Relaxed structures: amorphous Sn50Ga30In20 oxide

A learned potential made each cell by melting and quenching, and DFT then relaxed it at 0 K.

A cell of the glass, with its volume free (Ga11In7O63Sn18), relaxed in r2SCAN+rVV10:
99
Lattice="10.7076 0 0 0 10.7076 0 0 0 10.7076" pbc="T T T"
O 2.741 8.808 0.002
Ga 0.984 9.232 0.053
O 3.374 5.603 0.31
Ga 8.877 7.316 0.277
O 10.638 7.868 0.643
O 9.583 1.673 0.719
O 7.391 8.342 0.797
O 6.274 5.177 0.865
O 7.346 0.1 1.128
O 4.199 0.946 1.171
Sn 4.567 4.185 1.247
In 10.629 3.768 1.278
Sn 3.593 7.472 1.35
Sn 7.624 2.057 1.412
O 8.525 3.895 1.43
O 0.828 10.489 1.422
Sn 2.265 1.216 1.463
O 9.138 6.489 1.978
O 5.917 2.859 2.307
Ga 10.206 0.812 2.388
O 3.245 3.169 2.378
O 0.912 5.178 2.404
Sn 6.618 9.296 2.385
O 0.828 2.237 2.5
O 2.067 7.853 2.526
O 4.619 8.876 2.509
Sn 0.267 7.072 2.644
In 7.591 5.322 2.654
O 4.202 5.836 2.775
O 8.608 1.527 3.173
Sn 4.668 1.676 3.337
O 2.98 0.444 3.423
O 6.801 7.282 3.47
O 8.311 9.463 3.472
O 6.062 0.263 3.69
In 2.476 4.716 3.813
O 0.086 0.292 4.077
Ga 3.648 9.428 4.165
O 6.395 4.609 4.255
O 10.208 8.056 4.287
Sn 5.252 6.309 4.534
O 8.85 5.683 4.596
In 1.59 1.703 4.717
Sn 8.026 0.312 4.773
O 1.235 6.223 4.798
O 3.749 2.583 4.886
Sn 8.253 7.775 4.915
O 1.001 3.611 4.97
O 4.669 8.095 5.121
O 2.252 8.67 5.054
Sn 0.535 9.542 5.372
O 3.739 5.392 5.537
Sn 10.533 5.07 5.61
O 7.138 9.377 5.709
Ga 7.437 4.711 5.854
O 4.26 10.51 5.896
O 7.856 1.833 5.968
O 6.651 6.461 6.121
O 9.487 10.182 6.21
O 1.508 0.411 6.327
Ga 5.458 9.215 6.395
In 2.195 7.028 6.568
In 4.336 3.603 6.659
O 9.046 4.355 6.772
O 8.735 7.491 6.947
O 6.357 3.743 7.024
O 0.631 8.425 7.098
Ga 3.129 0.534 7.196
O 0.596 5.594 7.415
O 2.971 2.346 7.581
Sn 7.346 2.078 7.862
Ga 7.101 7.181 7.926
Sn 9.639 9.104 7.9
O 5.501 1.442 8.026
O 5.805 8.523 8.037
O 0.287 2.811 8.235
O 3.271 4.806 8.197
O 3.381 7.583 8.2
Sn 10.009 4.605 8.627
O 8.318 0.435 8.846
O 6.273 5.729 8.872
O 3.405 10.695 8.922
Sn 2.134 3.344 9.139
O 8.431 3.339 9.098
Sn 4.307 6.134 9.252
O 8.348 8.409 9.285
O 0.083 10.005 9.325
Ga 4.2 9.027 9.378
In 10.267 1.306 9.492
O 8.78 5.784 9.831
Sn 4.857 1.304 9.926
Ga 7.283 4.54 10.1
O 5.599 10.157 10.075
O 3.947 3.145 10.234
O 0.686 4.509 10.164
Ga 7.387 9.839 10.164
O 1.548 1.842 10.403
O 6.524 2.528 10.429
O 4.929 7.604 10.504

A cell of the glass, with its volume free (Ga10In8O63Sn18), relaxed in r2SCAN+rVV10:
99
Lattice="10.7177 0 0 0 10.7177 0 0 0 10.7177" pbc="T T T"
Sn 3.51 3.933 0.128
O 4.439 10.052 0.077
O 2.746 1.998 0.271
Sn 10.415 3.702 0.293
O 8.021 6.841 0.321
O 1.606 4.748 0.383
O 0.241 7.573 0.405
In 7.221 8.771 0.443
Ga 3.008 8.823 0.526
O 7.141 0.109 0.622
O 5.352 3.05 0.714
O 9.755 10.668 0.712
Sn 5.32 0.996 0.853
O 8.016 3.378 1.232
O 1.727 9.922 1.247
Ga 4.828 6.254 1.408
O 3.012 7.226 1.444
O 5.489 8.016 1.48
Sn 8.645 1.384 1.646
O 10.623 2.244 1.636
Sn 10.632 9.137 1.631
O 10.14 5.227 1.715
Sn 1.244 6.234 1.784
In 1.9 1.143 2.028
O 3.733 4.796 2.005
O 6.345 5.371 2.158
O 8.769 8.667 2.207
O 4.089 0.702 2.423
In 8.3 6.231 2.356
O 6.606 1.649 2.51
Ga 6.472 3.557 2.495
O 0.719 7.921 3.03
Ga 5.506 8.422 3.266
O 2.27 2.688 3.367
O 9.021 0.694 3.529
O 1.632 5.434 3.628
O 7.037 7.468 3.702
O 6.197 10.04 3.67
O 1.308 0.105 3.932
O 5.033 3.125 3.938
Sn 3.32 4.32 3.906
Sn 5.238 1.043 4.103
O 7.579 3.697 4.088
In 8.192 9.563 4.056
O 3.964 8.247 4.202
O 9.241 6.19 4.256
In 1.867 8.738 4.541
In 10.714 4.917 4.808
O 10.599 2.828 4.893
O 4.723 5.428 4.958
Sn 1.644 1.83 5.06
In 8.65 2.165 5.051
O 3.629 0.76 5.324
Ga 6.182 4.144 5.292
Ga 7.854 6.979 5.334
O 6.775 1.174 5.495
O 2.59 3.747 5.762
O 8.822 8.602 5.761
O 2.447 6.953 5.878
Sn 4.534 7.247 5.916
O 7.303 5.384 6.14
O 6.359 7.942 6.171
O 1.424 9.339 6.543
O 5.418 3.215 6.772
Ga 2.836 10.574 6.773
O 10.273 4.865 6.861
O 1.609 1.378 6.975
O 8.186 2.893 7.075
O 3.861 8.804 7.101
Sn 3.781 4.336 7.3
Sn 6.69 1.525 7.512
In 7.687 8.979 7.537
O 4.866 6.026 7.595
O 8.516 0.344 7.672
Sn 8.418 4.801 7.687
Sn 2.009 7.689 7.724
O 6.051 10.33 7.769
O 2.349 5.558 8.141
O 8.148 6.803 8.19
O 3.505 0.394 8.424
Ga 0.644 4.947 8.375
O 0.271 7.036 8.368
O 3.486 3.221 8.913
Sn 4.636 9.47 8.857
Sn 2.035 1.679 9.014
O 6.989 4.604 9.142
Ga 5.977 6.222 9.113
O 0.686 3.185 9.185
O 0.773 0.18 9.308
Sn 9.561 0.348 9.369
O 6.197 1.789 9.426
O 6.055 8.088 9.369
O 2.942 8.359 9.435
O 9.748 5.031 9.533
O 8.814 9.091 9.48
Sn 9.51 7.133 9.707
O 8.95 2.164 10.107
Ga 7.105 3.153 10.279
O 4.685 5.6 10.375

A cell of the glass, with its volume free (Ga11In7O63Sn18), relaxed in r2SCAN+rVV10:
99
Lattice="10.7582 0 0 0 10.7582 0 0 0 10.7582" pbc="T T T"
O 4.622 1.18 0.007
O 0.132 7.997 0.011
O 3.332 8.82 0.022
O 5.468 6.856 0.107
Ga 3.698 2.972 0.248
Ga 8.308 9.419 0.242
O 6.583 9.968 0.243
Sn 0.543 4.273 0.273
O 8.091 7.563 0.479
O 1.24 10.49 0.548
O 7.792 1.969 0.567
O 1.951 5.775 0.775
O 9.533 5.118 0.997
Sn 3.187 10.624 1.198
Sn 6.289 0.822 1.398
O 4.236 4.34 1.406
Sn 9.776 7.159 1.523
Sn 7.746 3.833 1.6
O 3.108 1.95 1.814
O 9.373 9.319 1.766
Sn 5.078 6.201 2.025
O 0.992 4.127 2.251
O 6.946 5.513 2.342
O 0.166 1.286 2.37
O 6.136 2.618 2.447
Sn 0.333 10.097 2.41
O 4.883 10.509 2.382
Ga 1.809 5.964 2.614
O 3.384 7.036 2.616
O 0.718 7.582 2.606
O 2.285 9.999 2.897
O 8.909 3.082 3.016
Sn 4.186 3.061 3.112
O 5.935 7.83 3.142
O 7.353 0.234 3.175
O 9.151 6.791 3.398
Sn 0.199 2.82 3.517
O 4.645 4.885 3.815
Ga 7.411 6.915 3.884
Ga 8.125 1.685 3.98
In 3.108 8.514 4.02
Sn 6.21 9.697 4.286
O 2.249 3.07 4.391
O 1.543 5.86 4.412
O 10.631 9.56 4.365
In 10.751 7.415 4.73
O 9.812 1.431 4.833
O 4.613 1.978 4.756
O 7.525 8.463 5.121
O 10.559 3.891 5.211
O 4.458 9.527 5.171
O 6.923 5.913 5.384
O 7.604 2.667 5.468
Ga 5.354 5.056 5.461
Ga 1.565 4.474 5.643
O 1.896 8.243 5.683
Ga 2.988 1.993 5.815
O 2.005 0.39 5.857
Sn 10.756 0.031 5.956
O 6.712 0.191 6.019
Ga 5.964 1.975 6.166
Ga 9.331 2.928 6.247
O 9.568 6.798 6.301
O 3.843 5.679 6.437
O 5.494 3.742 6.758
In 7.567 7.237 6.906
O 1.187 5.703 6.976
O 2.127 3.181 7.066
O 9.443 9.822 7.067
In 3.623 10.206 7.085
O 4.281 1.476 7.189
Sn 2.585 7.137 7.209
O 10.365 1.671 7.308
O 9.078 4.028 7.734
O 4.046 8.351 7.78
Sn 10.171 5.744 7.885
Sn 7.633 10.401 7.854
Sn 4.543 4.85 8.219
O 7.064 1.62 8.302
O 6.12 6.05 8.299
O 7.014 8.593 8.412
O 1.327 8.149 8.496
O 1.758 0.343 8.597
Sn 1.121 2.22 8.582
O 5.321 10.455 8.555
O 8.681 6.669 8.738
Ga 5.179 1.483 8.931
O 3.188 6.126 8.995
In 8.394 2.782 9.406
O 4.737 3.286 9.415
O 0.498 5.554 9.509
In 0.324 9.792 9.483
O 9.038 10.369 9.596
In 5.138 8.689 9.654
O 10.395 2.758 9.939
Sn 7.215 6.266 9.985
O 2.087 3.175 10.125
Sn 1.926 7.235 10.222
O 7.308 4.337 10.42
